Relaxed surfaces of SrCd2Br6 (P-31m)

Miller indices refer to the conventional cell with roughly a = 7.2 Å, c = 6.3 Å. A slab's termination, or an adsorbate's site, needn't be the most stable one. Unless it was free, the lattice is the bulk crystal's, which may come from another functional.

A (0001) slab (12 Br, 4 Cd and 2 Sr atoms), relaxed in r2SCAN+rVV10:
18
Lattice="7.1801 0 0 -3.59 6.2181 0 0 0 25.0187" pbc="T T F"
Br 4.573 0 7.724
Br 1.303 2.257 7.724
Br -2.287 3.961 7.724
Sr 0 0 9.279
Cd 3.59 2.073 9.327
Cd 0 4.145 9.327
Br 2.562 0 10.903
Br -1.281 2.218 10.903
Br 2.309 4 10.903
Br 4.618 0 14.115
Br 1.281 2.218 14.115
Br -2.309 4 14.115
Sr 0 0 15.739
Cd 3.59 2.073 15.692
Cd 0 4.145 15.692
Br 2.607 0 17.295
Br -1.303 2.257 17.295
Br 2.287 3.961 17.295

A (10-12) slab (24 Br, 8 Cd and 4 Sr atoms), relaxed in r2SCAN+rVV10:
36
Lattice="7.1801 0 0 0 13.988 0 0 0 28.8368" pbc="T T F"
Br 5.169 13.163 7.98
Br 1.03 10.511 8.767
Cd 7.175 12.92 9.514
Br 4.854 8.75 9.795
Sr 3.591 11.573 10.043
Br 2.054 0.187 10.298
Br 1.283 7.083 10.584
Cd 7.171 9.462 11.177
Br 4.56 5.155 11.585
Br 6.053 11.974 11.786
Cd 3.57 7.756 12.062
Br 2.317 10.199 12.525
Br 1.295 3.119 12.619
Sr 7.159 5.808 13.005
Br 4.898 1.614 13.368
Br 5.887 8.512 13.441
Cd 3.582 4.049 13.944
Br 2.544 6.609 14.403
Br 1.046 13.576 14.433
Cd 0.008 2.149 14.893
Br 4.883 11.673 15.396
Br 5.872 4.584 15.468
Sr 3.611 0.39 15.832
Br 2.295 3.078 16.218
Br 1.273 9.987 16.312
Cd 0.021 12.429 16.775
Br 4.717 8.211 17.05
Br 6.21 1.043 17.252
Cd 3.599 10.723 17.66
Br 2.307 13.102 18.253
Br 1.536 6.011 18.539
Sr -0.001 8.613 18.793
Br 5.916 11.436 19.042
Cd 3.595 7.266 19.323
Br 2.56 9.675 20.07
Br 5.601 7.022 20.857

A (10-11) slab (18 Br, 6 Cd and 3 Sr atoms), relaxed in r2SCAN+rVV10:
27
Lattice="7.1801 0 0 3.59 8.9258 0 0 0 29.7566" pbc="T T F"
Br 5.156 1.312 7.827
Cd 7.171 1.554 9.351
Br 4.618 7.954 9.374
Br 2.041 2.998 9.728
Sr 3.579 0.442 10.286
Br 8.429 6.601 10.906
Br 6.053 1.348 11.802
Cd 3.58 7.685 11.979
Br 4.879 5.227 12.158
Br 5.897 8.784 13.061
Cd 7.172 6.32 13.378
Br 8.194 3.728 13.781
Br 9.477 7.529 14.43
Sr 3.59 4.856 14.878
Br 4.883 2.183 15.327
Br 6.166 5.984 15.976
Cd 7.188 3.392 16.378
Br 1.283 0.928 16.696
Br 2.302 4.485 17.599
Cd 3.6 2.027 17.778
Br 8.307 8.364 17.955
Br 5.931 3.111 18.85
Sr 7.191 0.344 19.47
Br 5.139 6.714 20.028
Br 2.562 1.758 20.382
Cd 7.189 8.158 20.406
Br 9.204 8.4 21.93

A (10-10) slab (18 Br, 6 Cd and 3 Sr atoms), relaxed in r2SCAN+rVV10:
27
Lattice="6.4035 0 0 0 7.1801 0 0 0 32.2895" pbc="T T F"
Br 5.077 2.015 7.473
Br 1.327 5.165 7.473
Cd 0 0 8.281
Sr 0 3.59 9.716
Br 1.677 1.095 10.109
Br 4.726 6.085 10.109
Cd 0 0 12.109
Br 4.867 2.319 12.097
Br 1.536 4.861 12.097
Br 1.616 1.3 13.957
Br 4.788 5.88 13.957
Cd 0 3.59 14.055
Sr 0 0 16.145
Br 4.821 2.577 16.145
Br 1.582 4.603 16.145
Cd 0 3.59 18.235
Br 1.616 1.3 18.333
Br 4.788 5.88 18.333
Cd 0 0 20.18
Br 4.867 2.319 20.192
Br 1.536 4.861 20.192
Br 1.677 1.095 22.18
Br 4.726 6.085 22.18
Sr 0 3.59 22.574
Cd 0 0 24.009
Br 5.077 2.015 24.817
Br 1.327 5.165 24.817

A (0001) slab (18 Br, 6 Cd and 3 Sr atoms), relaxed in r2SCAN+rVV10 with the first 9 atoms held:
27
Lattice="7.1801 0 0 -3.59 6.2181 0 0 0 31.4222" pbc="T T F"
Br 4.609 0 14.103
Br 1.286 2.227 14.103
Br -2.304 3.991 14.103
Sr 0 0 15.711
Cd 3.59 2.073 15.711
Cd 0 4.145 15.711
Br 2.571 0 17.319
Br -1.286 2.227 17.319
Br 2.304 3.991 17.319
Br 4.573 0 7.724
Br 1.303 2.257 7.724
Br -2.287 3.961 7.724
Sr 0 0 9.279
Cd 3.59 2.073 9.327
Cd 0 4.145 9.327
Br 2.562 0 10.903
Br -1.281 2.218 10.903
Br 2.309 4 10.903
Br 4.618 0 20.519
Br 1.281 2.218 20.519
Br -2.309 4 20.519
Sr 0 0 22.143
Cd 3.59 2.073 22.095
Cd 0 4.145 22.095
Br 2.607 0 23.698
Br -1.303 2.257 23.698
Br 2.287 3.961 23.698
